Relaxed surfaces of PdSbTe (P213)

Miller indices refer to the conventional cell with roughly a = 6.6 Å. A slab's termination, or an adsorbate's site, needn't be the most stable one. Unless it was free, the lattice is the bulk crystal's, which may come from another functional.

A (100) slab with O added as an adsorbate (1 O, 8 Pd, 8 Sb and 8 Te atoms), relaxed in RPBE with the first 16 atoms held:
25
Lattice="6.6996 0 0 0 6.6996 0 0 0 26.0235" pbc="T T F"
Te 2.462 2.346 5.891
Sb 0.988 5.572 5.964
Pd 0.056 3.252 6.907
Pd 3.29 6.58 6.922
Te 5.904 0.7 7.412
Sb 4.175 4.076 7.451
Sb 2.487 0.999 9.282
Te 0.888 4.36 9.288
Pd 0.024 0.179 10.136
Pd 3.387 3.465 10.063
Sb 5.882 2.663 10.905
Te 4.188 6.006 10.941
Te 2.511 2.656 12.583
Sb 0.818 6.012 12.619
Pd 6.676 3.529 13.388
Pd 3.312 0.115 13.461
Te 5.826 0.998 14.266
Sb 4.199 4.37 14.258
Sb 2.602 0.791 16.035
Te 0.919 4.069 16.016
Pd 0.115 6.605 16.629
Pd 3.401 3.35 16.654
Te 4.325 5.807 17.58
Sb 6.652 2.151 18.021
O 4.761 2.558 18.021

A (100) slab with O added as an adsorbate (1 O, 8 Pd, 8 Sb and 8 Te atoms), relaxed in RPBE with the first 16 atoms held:
25
Lattice="6.6996 0 0 0 6.6996 0 0 0 26.0235" pbc="T T F"
Te 2.462 2.346 5.891
Sb 0.988 5.572 5.964
Pd 0.056 3.252 6.907
Pd 3.29 6.58 6.922
Te 5.904 0.7 7.412
Sb 4.175 4.076 7.451
Sb 2.487 0.999 9.282
Te 0.888 4.36 9.288
Pd 0.024 0.179 10.136
Pd 3.387 3.465 10.063
Sb 5.882 2.663 10.905
Te 4.188 6.006 10.941
Te 2.511 2.656 12.583
Sb 0.818 6.012 12.619
Pd 6.676 3.529 13.388
Pd 3.312 0.115 13.461
Te 5.826 1.018 14.246
Sb 4.23 4.357 14.233
Te 0.95 4.248 15.945
Sb 2.547 0.739 16.062
Pd 3.448 3.238 16.564
Pd 6.618 6.65 16.598
O 0.249 3.319 17.562
Te 4.237 5.666 17.638
Sb 5.438 2.004 17.856

A (100) slab with O added as an adsorbate (1 O, 8 Pd, 8 Sb and 8 Te atoms), relaxed in RPBE with the first 16 atoms held:
25
Lattice="6.6996 0 0 0 6.6996 0 0 0 26.0235" pbc="T T F"
Te 2.462 2.346 5.891
Sb 0.988 5.572 5.964
Pd 0.056 3.252 6.907
Pd 3.29 6.58 6.922
Te 5.904 0.7 7.412
Sb 4.175 4.076 7.451
Sb 2.487 0.999 9.282
Te 0.888 4.36 9.288
Pd 0.024 0.179 10.136
Pd 3.387 3.465 10.063
Sb 5.882 2.663 10.905
Te 4.188 6.006 10.941
Te 2.511 2.656 12.583
Sb 0.818 6.012 12.619
Pd 6.676 3.529 13.388
Pd 3.312 0.115 13.461
Te 5.821 0.998 14.208
Sb 4.205 4.357 14.256
Te 0.865 4.118 16.039
Sb 2.538 0.733 16.079
Pd 3.411 3.276 16.617
Pd 6.684 6.59 16.636
Sb 5.722 2.242 17.596
Te 4.277 5.689 17.623
O 6.031 2.665 19.369

A (100) slab (8 Pd, 8 Sb and 8 Te atoms), relaxed in RPBE with the first 16 atoms held:
24
Lattice="6.6996 0 0 0 6.6996 0 0 0 26.0235" pbc="T T F"
Te 2.462 2.346 5.891
Sb 0.988 5.572 5.964
Pd 0.056 3.252 6.907
Pd 3.29 6.58 6.922
Te 5.904 0.7 7.412
Sb 4.175 4.076 7.451
Sb 2.487 0.999 9.282
Te 0.888 4.36 9.288
Pd 0.024 0.179 10.136
Pd 3.387 3.465 10.063
Sb 5.882 2.663 10.905
Te 4.188 6.006 10.941
Te 2.511 2.656 12.583
Sb 0.818 6.012 12.619
Pd 6.676 3.529 13.388
Pd 3.312 0.115 13.461
Te 5.812 1.005 14.238
Sb 4.212 4.347 14.249
Sb 2.519 0.726 16.071
Te 0.788 4.053 16.111
Pd 3.404 3.226 16.605
Pd 6.635 6.603 16.622
Sb 5.709 2.224 17.567
Te 4.223 5.696 17.634

A (100) slab with OH added as an adsorbate (1 H, 1 O, 8 Pd, 8 Sb and 8 Te atoms), relaxed in RPBE with the first 16 atoms held:
26
Lattice="6.6996 0 0 0 6.6996 0 0 0 26.0235" pbc="T T F"
Te 2.462 2.346 5.891
Sb 0.988 5.572 5.964
Pd 0.056 3.252 6.907
Pd 3.29 6.58 6.922
Te 5.904 0.7 7.412
Sb 4.175 4.076 7.451
Sb 2.487 0.999 9.282
Te 0.888 4.36 9.288
Pd 0.024 0.179 10.136
Pd 3.387 3.465 10.063
Sb 5.882 2.663 10.905
Te 4.188 6.006 10.941
Te 2.511 2.656 12.583
Sb 0.818 6.012 12.619
Pd 6.676 3.529 13.388
Pd 3.312 0.115 13.461
Te 5.824 1.001 14.199
Sb 4.21 4.354 14.239
Sb 2.542 0.754 16.089
Te 0.887 4.123 16.111
Pd 3.436 3.285 16.662
Pd 0.036 6.589 16.729
Sb 5.756 2.242 17.491
Te 4.276 5.731 17.652
O 6.163 2.629 19.426
H 5.697 3.427 19.731
